Relaxed point defects in Zr3O3N2 (Cmcm)

Each is one defect in a periodic cell, named by the atoms that it adds and removes. Nearby atoms may have rearranged, and its site needn't be the most stable one. Unless it was free, the lattice is the bulk crystal's, which may come from another functional.

One interstitial Ni atom (N40NiO60Zr60), relaxed in r2SCAN:
161
Lattice="8.0963 10.6429 0 -8.0963 0 -10.6465 -4.0481 10.6429 10.6465" pbc="T T T"
N -2.038 8.498 -9.791
O -0.007 11.108 -9.413
Zr -8.096 2.03 -7.983
O -6.071 2.691 -7.982
Zr -2.02 7.35 -7.981
O -4.051 8.009 -7.974
O 0.008 8.007 -7.982
O -2.02 5.785 -6.552
O -4.053 11.105 -6.557
O 0 11.107 -6.553
O -6.072 5.784 -6.547
N -8.098 3.18 -6.162
N -4.046 3.188 -6.162
N -6.074 8.497 -6.152
N -2.023 8.501 -6.162
Zr -6.073 3.795 -5.938
Zr -2.02 3.798 -5.94
Zr -4.046 9.115 -5.939
Zr 0.002 9.116 -5.939
Zr -2.026 14.438 -5.939
Zr -4.042 1.535 -4.702
Zr -6.065 6.846 -4.702
Zr -2.017 6.846 -4.707
Zr -4.054 12.169 -4.712
Zr 0 12.169 -4.707
N -2.017 2.147 -4.484
N -8.097 7.452 -4.466
N -4.042 7.463 -4.48
N 0.004 7.461 -4.484
N -2.028 12.781 -4.486
N 2.026 12.785 -4.484
O -6.079 4.857 -4.088
O -2.019 4.858 -4.09
O -4.041 10.181 -4.095
O 0.001 10.179 -4.089
O 4.046 10.194 -4.07
O -2.023 15.498 -4.089
O -4.042 2.624 -2.662
Zr -2.018 3.292 -2.66
O -2.007 7.947 -2.666
O 2.023 7.94 -2.659
O -10.14 7.957 -2.653
O -6.055 7.956 -2.653
Zr -4.018 8.621 -2.664
Zr 0.009 8.609 -2.661
Zr 4.039 8.613 -2.656
O -4.056 13.259 -2.664
O -0.001 13.279 -2.663
Zr -6.077 13.928 -2.662
Zr -2.034 13.926 -2.667
Zr 2.032 13.929 -2.665
Zr -8.098 8.589 -2.641
O -5.968 4.844 -1.235
O -2.012 4.855 -1.228
O 2.03 4.851 -1.23
O -8.098 10.148 -1.226
O -4.037 10.181 -1.233
O 0.002 10.169 -1.227
O 4.046 10.175 -1.221
O -6.087 15.493 -1.231
O -2.127 15.485 -1.237
N -2.022 2.142 -0.839
N -8.098 7.354 -0.825
N -4.002 7.479 -0.844
N 0.008 7.461 -0.836
N 4.04 7.466 -0.835
N -6.076 12.776 -0.839
N -2.025 12.773 -0.847
N 2.026 12.772 -0.846
N -4.095 18.121 -0.843
Zr -6.026 6.848 -0.673
Zr -2.072 17.49 -0.675
Zr 0.001 1.525 -0.614
Zr -2.007 6.844 -0.608
Zr 2.025 6.84 -0.608
Zr -8.097 12.153 -0.609
Zr -4.053 12.163 -0.617
Zr 0 12.156 -0.625
Zr 4.055 12.163 -0.616
Zr -6.09 17.486 -0.609
Zr -2.021 3.793 0.618
Zr 2.027 3.79 0.617
Zr -8.097 9.099 0.629
Zr -4.036 9.117 0.617
Zr 0.004 9.111 0.627
Zr 4.043 9.115 0.628
Zr -6.076 14.434 0.615
Zr -2.024 14.411 0.602
Zr 2.023 14.411 0.603
Zr -4.062 19.761 0.616
N 0.002 3.179 0.842
N -6.052 8.504 0.823
N -8.096 13.812 0.839
N -4.049 13.822 0.839
N -0.001 13.794 0.828
N 4.048 13.822 0.841
Ni 0 16.819 0.763
N -2.045 19.148 0.821
N -2.012 8.496 0.857
N 2.023 8.493 0.852
O -2.024 5.78 1.239
O 2.028 5.778 1.238
O -8.096 11.098 1.238
O -4.041 11.108 1.231
O 0.004 11.097 1.232
O 4.049 11.108 1.235
O -6.075 16.421 1.237
O -1.918 16.408 1.247
O 1.913 16.408 1.249
Zr -2.028 7.349 2.668
Zr 2.023 7.346 2.669
Zr -6.103 7.382 2.666
O -4.056 8.008 2.667
O 0.001 8.006 2.675
Zr -8.095 12.672 2.665
Zr -4.046 12.673 2.662
Zr 0 12.66 2.662
Zr 4.047 12.674 2.663
O -6.071 13.335 2.663
O -2.02 13.332 2.655
O 2.021 13.332 2.657
O 6.072 13.337 2.663
Zr -1.995 18.024 2.664
O 0 18.818 2.701
O -2.028 5.784 4.099
O -8.092 11.122 4.105
O -4.044 11.107 4.09
O -0.001 11.096 4.099
O -2.018 16.437 4.087
O 2.018 16.438 4.089
N -6.074 8.507 4.494
N -2.026 8.496 4.492
N -4.042 13.825 4.48
N 0 13.814 4.481
N 4.043 13.825 4.482
N -2.025 19.151 4.492
Zr -4.052 9.116 4.707
Zr -0.002 9.107 4.722
Zr -2.018 14.442 4.703
Zr 2.017 14.443 4.704
Zr -0.002 19.781 4.728
Zr -2.033 6.845 5.943
Zr -4.043 12.171 5.936
Zr 0 12.157 5.943
Zr -2.022 17.488 5.936
Zr 2.016 17.49 5.939
N -2.02 12.783 6.162
N 2.02 12.782 6.16
N -0.004 18.111 6.167
N 4.041 18.106 6.168
O -4.056 10.182 6.552
O -0.002 10.159 6.576
O -2.015 15.496 6.552
O 2.014 15.497 6.553
O -4.044 13.27 7.986
O 0 13.255 7.985
Zr -2.019 13.929 7.984
O 2.006 18.591 7.982
Zr 4.016 19.266 7.983
O -4.065 10.184 9.414
N -2.02 12.776 9.807
